Relaxed structures from a DFT study of Ni on Si's site in Si (Fd-3m)

They can include metastable forms and reference structures, such as a clean host or a free molecule. Learned potentials proposed many of the starting structures, and made any amorphous part.

A periodic cell (NiSi215, charge +1, net moment 1 μB), relaxed in HSE06:
216
Lattice="16.3327 0 0 0 0 16.3327 0 -16.3327 0" pbc="T T T"
Si 0.68 -15.655 0.679
Si 6.117 -15.654 0.669
Si 11.572 -15.655 0.676
Si 3.401 -12.936 0.674
Si 8.845 -12.933 0.679
Si 14.292 -12.937 0.676
Si 0.681 -10.217 0.678
Si 6.124 -10.209 0.679
Si 11.567 -10.212 0.681
Si 3.402 -7.485 0.683
Si 8.846 -7.486 0.681
Si 14.289 -7.486 0.687
Si 0.68 -4.76 0.681
Si 6.125 -4.763 0.684
Si 11.567 -4.76 0.682
Si 3.402 -2.041 0.68
Si 8.854 -2.041 0.675
Si 14.292 -2.041 0.681
Si 4.764 -14.294 2.038
Si 10.208 -14.294 2.038
Si 15.653 -14.294 2.04
Si 2.042 -11.575 2.039
Si 7.486 -11.569 2.04
Si 12.931 -11.575 2.038
Si 4.764 -8.847 2.041
Si 10.208 -8.847 2.041
Si 15.653 -8.847 2.042
Si 2.042 -6.118 2.043
Si 7.486 -6.124 2.043
Si 12.931 -6.119 2.045
Si 4.763 -3.399 2.045
Si 10.208 -3.399 2.045
Si 15.653 -3.4 2.043
Si 2.042 -0.68 2.041
Si 7.484 -0.68 2.042
Si 12.931 -0.68 2.041
Si 3.402 -15.653 3.403
Si 8.854 -15.653 3.408
Si 14.292 -15.653 3.402
Si 0.68 -12.934 3.402
Si 6.125 -12.931 3.399
Si 11.568 -12.933 3.401
Si 3.402 -10.209 3.399
Si 8.846 -10.207 3.402
Si 14.289 -10.208 3.396
Si 0.681 -7.477 3.405
Si 6.124 -7.485 3.403
Si 11.567 -7.482 3.402
Si 3.401 -4.758 3.408
Si 8.844 -4.761 3.404
Si 14.292 -4.757 3.407
Si 0.68 -2.038 3.404
Si 6.117 -2.039 3.413
Si 11.572 -2.039 3.407
Si 2.045 -14.291 4.764
Si 7.486 -14.293 4.762
Si 12.934 -14.291 4.765
Si 4.766 -11.568 4.76
Si 10.208 -11.571 4.762
Si 15.658 -11.562 4.755
Si 2.043 -8.84 4.759
Si 7.486 -8.845 4.764
Si 12.929 -8.847 4.758
Si 4.764 -6.12 4.765
Si 10.207 -6.122 4.764
Si 15.648 -6.114 4.774
Si 2.034 -3.396 4.773
Si 7.486 -3.398 4.768
Si 12.93 -3.398 4.77
Si 4.745 -0.678 4.783
Si 10.225 -0.679 4.781
Si 15.653 -0.677 4.765
Si 6.124 -15.653 6.126
Si 0.677 -15.647 6.126
Si 3.405 -12.928 6.122
Si 8.848 -12.932 6.123
Si 14.282 -12.91 6.111
Si 0.682 -10.2 6.117
Si 6.126 -10.207 6.124
Si 11.564 -10.203 6.12
Si 3.405 -7.483 6.123
Si 8.843 -7.481 6.125
Si 14.29 -7.489 6.12
Si 0.684 -4.752 6.143
Si 6.121 -4.756 6.128
Si 11.57 -4.762 6.126
Si 8.853 -2.038 6.129
Si 14.296 -2.035 6.133
Si 11.599 -15.646 6.153
Si 3.369 -2.039 6.158
Si 4.763 -14.291 7.482
Si 10.212 -14.292 7.489
Si 15.673 -14.25 7.466
Si 7.485 -11.572 7.485
Si 12.929 -11.559 7.483
Si 2.054 -11.549 7.474
Si 4.769 -8.84 7.485
Si 10.202 -8.847 7.484
Si 15.653 -8.845 7.482
Si 2.039 -6.126 7.49
Si 7.487 -6.115 7.488
Si 12.922 -6.138 7.478
Si 4.755 -3.396 7.494
Si 10.218 -3.396 7.489
Si 15.627 -3.394 7.516
Si 1.985 -0.667 7.542
Si 7.487 -0.68 7.487
Si 12.986 -0.678 7.537
Si 3.401 -15.65 8.848
Si 8.85 -15.654 8.847
Si 0.688 -12.896 8.834
Si 6.124 -12.935 8.846
Si 11.572 -12.924 8.837
Si 3.41 -10.2 8.845
Si 8.844 -10.21 8.845
Si 14.289 -10.2 8.844
Si 0.682 -7.492 8.847
Si 6.125 -7.476 8.847
Si 11.564 -7.49 8.847
Si 3.392 -4.759 8.845
Si 8.852 -4.756 8.849
Si 14.285 -4.79 8.846
Si 6.125 -2.039 8.849
Si 14.38 -15.596 8.884
Si 0.604 -2.025 8.949
Si 11.585 -2.036 8.857
Si 2.026 -14.284 10.179
Si 7.487 -14.294 10.207
Si 12.942 -14.277 10.219
Si 4.759 -11.575 10.201
Si 10.209 -11.57 10.211
Si 15.653 -11.555 10.205
Si 2.046 -8.847 10.208
Si 7.482 -8.847 10.208
Si 12.926 -8.847 10.208
Si 4.758 -6.118 10.214
Si 10.208 -6.125 10.205
Si 15.652 -6.139 10.211
Si 2.024 -3.407 10.236
Si 7.487 -3.399 10.208
Si 12.939 -3.419 10.197
Si 4.761 -0.68 10.208
Si 10.213 -0.681 10.208
Ni 15.575 -0.681 10.212
Si 0.606 -15.665 11.465
Si 14.376 -2.101 11.532
Si 6.125 -15.655 11.567
Si 11.586 -15.658 11.559
Si 3.393 -12.933 11.571
Si 8.852 -12.938 11.567
Si 14.285 -12.904 11.569
Si 0.682 -10.202 11.569
Si 6.125 -10.217 11.569
Si 11.564 -10.204 11.569
Si 3.41 -7.493 11.571
Si 8.844 -7.484 11.571
Si 14.289 -7.494 11.572
Si 0.687 -4.797 11.581
Si 6.124 -4.759 11.569
Si 11.57 -4.771 11.579
Si 3.401 -2.043 11.567
Si 8.849 -2.04 11.568
Si 4.755 -14.298 12.921
Si 10.219 -14.298 12.926
Si 15.628 -14.299 12.9
Si 2.039 -11.568 12.926
Si 7.487 -11.578 12.928
Si 12.922 -11.556 12.937
Si 4.769 -8.853 12.931
Si 10.202 -8.847 12.931
Si 15.653 -8.848 12.934
Si 2.054 -6.144 12.942
Si 7.485 -6.121 12.931
Si 12.929 -6.135 12.933
Si 4.763 -3.403 12.933
Si 10.211 -3.402 12.926
Si 1.985 -0.693 12.873
Si 7.487 -0.681 12.929
Si 12.985 -0.684 12.879
Si 15.672 -3.444 12.95
Si 3.369 -15.654 14.257
Si 8.853 -15.655 14.286
Si 14.297 -15.659 14.282
Si 0.684 -12.941 14.273
Si 6.121 -12.937 14.288
Si 11.57 -12.932 14.289
Si 3.405 -10.211 14.293
Si 8.843 -10.213 14.29
Si 14.29 -10.205 14.295
Si 0.682 -7.494 14.298
Si 6.126 -7.486 14.292
Si 11.564 -7.491 14.296
Si 3.404 -4.765 14.293
Si 8.848 -4.761 14.293
Si 14.282 -4.784 14.305
Si 0.676 -2.046 14.289
Si 6.124 -2.041 14.29
Si 11.598 -2.048 14.264
Si 2.034 -14.298 15.643
Si 7.487 -14.296 15.648
Si 12.931 -14.296 15.645
Si 15.648 -11.579 15.642
Si 4.745 -0.683 15.632
Si 10.225 -0.682 15.635
Si 4.764 -11.574 15.65
Si 10.207 -11.572 15.651
Si 2.043 -8.853 15.657
Si 7.486 -8.848 15.652
Si 12.929 -8.847 15.658
Si 4.765 -6.125 15.655
Si 10.207 -6.123 15.654
Si 15.658 -6.132 15.66
Si 2.045 -3.402 15.651
Si 7.485 -3.401 15.654
Si 12.934 -3.403 15.651
Si 15.653 -0.683 15.65

A periodic cell (NiSi215), relaxed in HSE06:
216
Lattice="16.3327 0 0 0 0 16.3327 0 -16.3327 0" pbc="T T T"
Si 0.694 -15.653 0.679
Si 6.132 -15.655 0.689
Si 11.559 -15.653 0.683
Si 3.415 -12.933 0.691
Si 8.845 -12.933 0.685
Si 14.288 -12.931 0.675
Si 0.683 -10.21 0.682
Si 6.131 -10.22 0.697
Si 11.566 -10.208 0.675
Si 3.409 -7.49 0.683
Si 8.844 -7.473 0.69
Si 14.292 -7.487 0.679
Si 0.689 -4.767 0.678
Si 6.13 -4.757 0.691
Si 11.56 -4.766 0.679
Si 3.418 -2.041 0.691
Si 8.844 -2.039 0.686
Si 14.293 -2.045 0.665
Si 15.663 -14.287 2.03
Si 2.051 -11.567 2.043
Si 12.929 -11.567 2.037
Si 4.774 -8.844 2.049
Si 10.203 -8.849 2.039
Si 15.655 -8.847 2.042
Si 2.049 -6.126 2.043
Si 12.926 -6.127 2.037
Si 10.209 -3.397 2.047
Si 15.651 -3.406 2.029
Si 2.052 -0.684 2.05
Si 12.949 -0.675 2.021
Si 4.772 -14.301 2.06
Si 10.2 -14.292 2.053
Si 7.484 -11.601 2.074
Si 7.495 -6.094 2.072
Si 4.78 -3.395 2.063
Si 7.49 -0.679 2.058
Si 3.41 -15.654 3.425
Si 8.853 -15.661 3.429
Si 14.306 -15.649 3.387
Si 0.684 -12.926 3.399
Si 11.571 -12.928 3.4
Si 3.418 -10.215 3.408
Si 8.845 -10.213 3.406
Si 14.29 -10.206 3.401
Si 0.691 -7.492 3.403
Si 6.13 -7.473 3.412
Si 11.562 -7.484 3.4
Si 3.407 -4.761 3.407
Si 14.301 -4.774 3.394
Si 11.613 -2.051 3.373
Si 0.674 -2.044 3.392
Si 6.136 -2.028 3.439
Si 6.139 -12.991 3.463
Si 8.847 -4.708 3.458
Si 12.965 -14.272 4.745
Si 10.297 -0.664 4.724
Si 2.037 -14.291 4.766
Si 4.773 -11.586 4.775
Si 10.2 -11.581 4.764
Si 15.664 -11.557 4.761
Si 12.921 -8.851 4.762
Si 2.061 -8.844 4.767
Si 7.487 -8.846 4.767
Si 4.782 -6.099 4.776
Si 10.209 -6.116 4.768
Si 15.652 -6.138 4.76
Si 2.018 -3.415 4.753
Si 12.95 -3.409 4.755
Si 4.757 -0.697 4.809
Si 15.655 -0.68 4.756
Si 7.475 -14.4 4.874
Si 7.519 -3.292 4.868
Si 0.672 -15.65 6.124
Si 11.626 -15.637 6.102
Si 8.849 -12.955 6.13
Si 3.4 -12.94 6.129
Si 14.305 -12.915 6.121
Si 0.695 -10.204 6.125
Si 6.131 -10.214 6.128
Si 11.558 -10.212 6.124
Si 3.419 -7.475 6.128
Si 8.843 -7.477 6.127
Si 14.291 -7.498 6.122
Si 0.673 -4.776 6.123
Si 11.594 -4.773 6.116
Si 6.133 -4.717 6.146
Si 3.358 -2.055 6.12
Si 14.303 -2.046 6.119
Si 8.991 -1.888 6.204
Si 6.112 -15.797 6.313
Si 4.735 -14.314 7.511
Si 10.237 -14.314 7.461
Si 15.652 -14.283 7.486
Si 2.046 -11.571 7.492
Si 7.486 -11.586 7.486
Si 12.926 -11.571 7.48
Si 15.652 -8.856 7.486
Si 4.772 -8.846 7.487
Si 10.2 -8.846 7.485
Si 2.034 -6.135 7.485
Si 7.486 -6.106 7.486
Si 12.938 -6.135 7.487
Si 4.712 -3.398 7.49
Si 10.26 -3.398 7.482
Si 15.652 -3.411 7.486
Ni 7.486 -0.835 7.486
Si 2.02 -0.68 7.49
Si 12.952 -0.68 7.481
Si 8.861 -15.797 8.658
Si 14.3 -15.65 8.848
Si 6.123 -12.955 8.841
Si 11.573 -12.94 8.843
Si 3.414 -10.212 8.848
Si 8.841 -10.214 8.843
Si 14.277 -10.204 8.846
Si 0.681 -7.498 8.849
Si 6.129 -7.477 8.845
Si 11.553 -7.475 8.844
Si 14.299 -4.776 8.848
Si 8.839 -4.717 8.826
Si 5.981 -1.889 8.768
Si 3.346 -15.637 8.87
Si 0.667 -12.915 8.851
Si 3.377 -4.773 8.856
Si 11.614 -2.055 8.852
Si 0.669 -2.046 8.852
Si 7.497 -14.4 10.097
Si 7.453 -3.292 10.104
Si 2.007 -14.272 10.227
Si 12.935 -14.291 10.206
Si 4.772 -11.581 10.207
Si 10.199 -11.586 10.196
Si 15.641 -11.557 10.211
Si 2.051 -8.851 10.209
Si 7.485 -8.846 10.205
Si 12.911 -8.844 10.205
Si 4.763 -6.116 10.203
Si 10.19 -6.099 10.196
Si 15.653 -6.139 10.212
Si 2.022 -3.409 10.217
Si 12.954 -3.415 10.219
Si 4.675 -0.664 10.248
Si 10.215 -0.697 10.163
Si 15.65 -0.68 10.216
Si 6.12 -15.661 11.543
Si 11.562 -15.654 11.547
Si 8.833 -12.991 11.508
Si 6.125 -4.708 11.514
Si 8.836 -2.028 11.533
Si 0.666 -15.649 11.584
Si 3.401 -12.928 11.571
Si 14.288 -12.926 11.573
Si 0.682 -10.206 11.571
Si 6.127 -10.213 11.566
Si 11.554 -10.215 11.563
Si 3.41 -7.484 11.571
Si 8.842 -7.473 11.559
Si 14.281 -7.492 11.569
Si 0.672 -4.774 11.578
Si 11.565 -4.761 11.565
Si 3.359 -2.051 11.599
Si 14.298 -2.044 11.58
Si 4.773 -14.292 12.919
Si 10.2 -14.301 12.912
Si 15.642 -14.287 12.941
Si 2.043 -11.567 12.934
Si 7.489 -11.601 12.898
Si 12.921 -11.567 12.929
Si 4.769 -8.849 12.932
Si 10.199 -8.844 12.922
Si 15.65 -8.847 12.93
Si 2.046 -6.127 12.934
Si 7.478 -6.094 12.899
Si 12.923 -6.126 12.928
Si 4.763 -3.397 12.925
Si 10.192 -3.395 12.909
Si 15.654 -3.406 12.943
Si 7.482 -0.679 12.914
Si 12.92 -0.684 12.922
Si 2.023 -0.675 12.951
Si 3.413 -15.653 14.289
Si 8.841 -15.655 14.283
Si 14.279 -15.653 14.293
Si 0.684 -12.931 14.296
Si 6.127 -12.933 14.287
Si 11.557 -12.933 14.281
Si 3.406 -10.208 14.297
Si 8.841 -10.22 14.274
Si 14.289 -10.21 14.289
Si 0.68 -7.487 14.292
Si 6.128 -7.473 14.281
Si 11.563 -7.489 14.288
Si 3.412 -4.766 14.293
Si 8.842 -4.757 14.28
Si 14.283 -4.767 14.293
Si 0.679 -2.045 14.307
Si 6.128 -2.039 14.286
Si 11.554 -2.041 14.28
Si 10.202 -11.571 15.648
Si 12.929 -8.847 15.649
Si 10.201 -6.124 15.645
Si 12.917 -3.402 15.645
Si 10.2 -0.68 15.65
Si 2.056 -14.291 15.653
Si 7.486 -14.293 15.652
Si 12.917 -14.291 15.651
Si 4.771 -11.571 15.656
Si 15.652 -11.569 15.652
Si 2.043 -8.847 15.655
Si 7.486 -8.848 15.652
Si 4.771 -6.124 15.659
Si 15.652 -6.124 15.652
Si 2.055 -3.402 15.659
Si 7.486 -3.4 15.652
Si 4.772 -0.68 15.655
Si 15.652 -0.679 15.652

A periodic cell (NiSi215, charge -2, net moment 2 μB), relaxed in HSE06:
216
Lattice="16.3327 0 0 0 0 16.3327 0 -16.3327 0" pbc="T T T"
Si 0.685 -15.655 0.684
Si 6.129 -15.653 0.687
Si 11.569 -15.651 0.678
Si 3.408 -12.934 0.688
Si 8.848 -12.927 0.679
Si 14.292 -12.933 0.68
Si 0.683 -10.21 0.683
Si 6.128 -10.21 0.69
Si 11.569 -10.21 0.679
Si 3.406 -7.487 0.687
Si 8.847 -7.491 0.676
Si 14.292 -7.486 0.68
Si 0.685 -4.765 0.684
Si 6.127 -4.762 0.686
Si 11.568 -4.765 0.676
Si 3.408 -2.042 0.687
Si 8.847 -2.04 0.683
Si 14.302 -2.043 0.669
Si 10.204 -14.292 2.042
Si 15.657 -14.291 2.044
Si 2.047 -11.569 2.046
Si 12.93 -11.571 2.042
Si 10.207 -8.849 2.042
Si 15.655 -8.846 2.043
Si 2.049 -6.122 2.049
Si 7.493 -6.128 2.039
Si 12.93 -6.124 2.042
Si 10.212 -3.405 2.04
Si 15.657 -3.402 2.044
Si 12.952 -0.681 2.02
Si 4.768 -14.294 2.054
Si 7.484 -11.577 2.051
Si 4.769 -8.844 2.053
Si 4.777 -3.393 2.054
Si 2.05 -0.677 2.05
Si 7.49 -0.68 2.053
Si 3.422 -15.667 3.421
Si 14.294 -15.651 3.402
Si 8.853 -15.649 3.413
Si 6.143 -12.951 3.422
Si 0.689 -12.934 3.408
Si 11.568 -12.931 3.404
Si 3.412 -10.214 3.412
Si 8.847 -10.211 3.407
Si 14.293 -10.21 3.403
Si 0.687 -7.487 3.406
Si 6.128 -7.475 3.413
Si 11.568 -7.486 3.404
Si 3.41 -4.757 3.41
Si 8.841 -4.761 3.402
Si 14.296 -4.765 3.404
Si 0.687 -2.042 3.408
Si 6.133 -2.036 3.427
Si 11.603 -2.04 3.369
Si 10.256 -0.692 4.716
Si 2.054 -14.294 4.768
Si 7.462 -14.338 4.804
Si 12.93 -14.292 4.768
Si 4.77 -11.584 4.77
Si 10.2 -11.579 4.771
Si 15.659 -11.568 4.765
Si 2.053 -8.845 4.769
Si 7.487 -8.845 4.769
Si 12.93 -8.849 4.764
Si 4.783 -6.097 4.783
Si 10.21 -6.118 4.762
Si 15.658 -6.126 4.766
Si 2.054 -3.393 4.776
Si 7.536 -3.367 4.779
Si 12.932 -3.405 4.76
Si 15.655 -0.68 4.766
Si 4.808 -0.65 4.808
Si 0.687 -15.653 6.129
Si 11.559 -15.649 6.118
Si 3.422 -12.951 6.143
Si 8.847 -12.958 6.124
Si 14.293 -12.927 6.124
Si 0.69 -10.21 6.128
Si 6.13 -10.215 6.129
Si 11.565 -10.211 6.124
Si 3.413 -7.475 6.127
Si 8.844 -7.475 6.128
Si 14.296 -7.491 6.125
Si 0.686 -4.762 6.126
Si 11.57 -4.761 6.131
Si 6.139 -4.711 6.139
Si 3.427 -2.036 6.133
Si 14.289 -2.04 6.125
Si 8.879 -1.945 6.094
Si 6.244 -15.765 6.245
Si 10.193 -3.367 7.436
Si 4.803 -14.338 7.462
Si 10.168 -14.338 7.51
Si 15.652 -14.291 7.486
Si 2.051 -11.577 7.484
Si 7.486 -11.589 7.486
Si 12.921 -11.577 7.488
Si 15.652 -8.855 7.486
Si 4.769 -8.845 7.487
Si 10.203 -8.845 7.485
Si 2.039 -6.128 7.493
Si 7.486 -6.102 7.486
Si 12.933 -6.128 7.479
Si 4.779 -3.367 7.535
Si 15.652 -3.401 7.486
Ni 7.487 -0.861 7.485
Si 2.053 -0.68 7.49
Si 12.919 -0.68 7.482
Si 8.728 -15.765 8.728
Si 14.285 -15.653 8.843
Si 6.125 -12.958 8.847
Si 11.55 -12.951 8.829
Si 0.679 -12.927 8.848
Si 3.407 -10.211 8.847
Si 8.842 -10.215 8.842
Si 14.282 -10.209 8.844
Si 0.676 -7.491 8.846
Si 6.128 -7.475 8.844
Si 11.559 -7.475 8.844
Si 3.402 -4.761 8.84
Si 14.286 -4.762 8.845
Si 8.833 -4.711 8.832
Si 0.683 -2.04 8.847
Si 11.545 -2.036 8.839
Si 3.413 -15.649 8.853
Si 6.094 -1.943 8.877
Si 2.042 -14.292 10.204
Si 7.51 -14.338 10.168
Si 12.918 -14.294 10.203
Si 4.772 -11.578 10.2
Si 10.202 -11.584 10.201
Si 15.646 -11.568 10.206
Si 2.042 -8.849 10.207
Si 7.485 -8.845 10.203
Si 12.919 -8.844 10.203
Si 4.763 -6.118 10.209
Si 10.189 -6.097 10.189
Si 15.647 -6.126 10.206
Si 2.04 -3.405 10.212
Si 7.437 -3.366 10.193
Si 12.918 -3.393 10.195
Si 15.65 -0.68 10.205
Si 10.164 -0.65 10.164
Si 4.716 -0.692 10.255
Si 8.839 -2.036 11.545
Si 0.678 -15.651 11.569
Si 11.55 -15.667 11.55
Si 6.119 -15.649 11.559
Si 8.829 -12.951 11.55
Si 3.404 -12.931 11.568
Si 14.284 -12.934 11.564
Si 0.679 -10.209 11.568
Si 6.125 -10.211 11.565
Si 11.56 -10.214 11.56
Si 3.405 -7.485 11.567
Si 8.845 -7.475 11.559
Si 14.285 -7.487 11.566
Si 0.677 -4.765 11.567
Si 6.132 -4.761 11.569
Si 11.562 -4.757 11.562
Si 3.369 -2.04 11.603
Si 14.285 -2.042 11.564
Si 4.768 -14.292 12.93
Si 10.204 -14.294 12.918
Si 15.648 -14.291 12.927
Si 2.042 -11.571 12.93
Si 7.488 -11.577 12.921
Si 12.925 -11.569 12.925
Si 4.765 -8.849 12.929
Si 10.203 -8.844 12.919
Si 15.65 -8.846 12.929
Si 2.042 -6.124 12.93
Si 7.479 -6.128 12.933
Si 12.923 -6.122 12.923
Si 4.76 -3.405 12.932
Si 10.196 -3.393 12.918
Si 15.648 -3.402 12.928
Si 7.482 -0.68 12.919
Si 12.922 -0.677 12.922
Si 2.02 -0.681 12.952
Si 3.403 -15.651 14.293
Si 8.843 -15.653 14.285
Si 14.287 -15.655 14.287
Si 0.681 -12.933 14.291
Si 6.124 -12.927 14.293
Si 11.564 -12.934 14.283
Si 3.404 -10.209 14.293
Si 8.844 -10.21 14.282
Si 14.289 -10.21 14.289
Si 0.681 -7.486 14.291
Si 6.126 -7.491 14.296
Si 11.566 -7.487 14.285
Si 3.405 -4.765 14.295
Si 8.845 -4.762 14.286
Si 14.288 -4.765 14.287
Si 0.67 -2.043 14.302
Si 6.125 -2.04 14.288
Si 11.564 -2.042 14.285
Si 12.928 -14.291 15.648
Si 10.207 -11.568 15.646
Si 12.929 -8.846 15.65
Si 10.206 -6.126 15.647
Si 12.928 -3.402 15.648
Si 10.206 -0.68 15.65
Si 2.045 -14.291 15.657
Si 7.486 -14.291 15.652
Si 4.766 -11.568 15.659
Si 15.652 -11.57 15.652
Si 7.486 -8.855 15.652
Si 2.043 -8.846 15.655
Si 4.766 -6.126 15.657
Si 15.652 -6.123 15.652
Si 2.044 -3.402 15.657
Si 7.486 -3.401 15.652
Si 4.767 -0.68 15.655
Si 15.652 -0.678 15.652
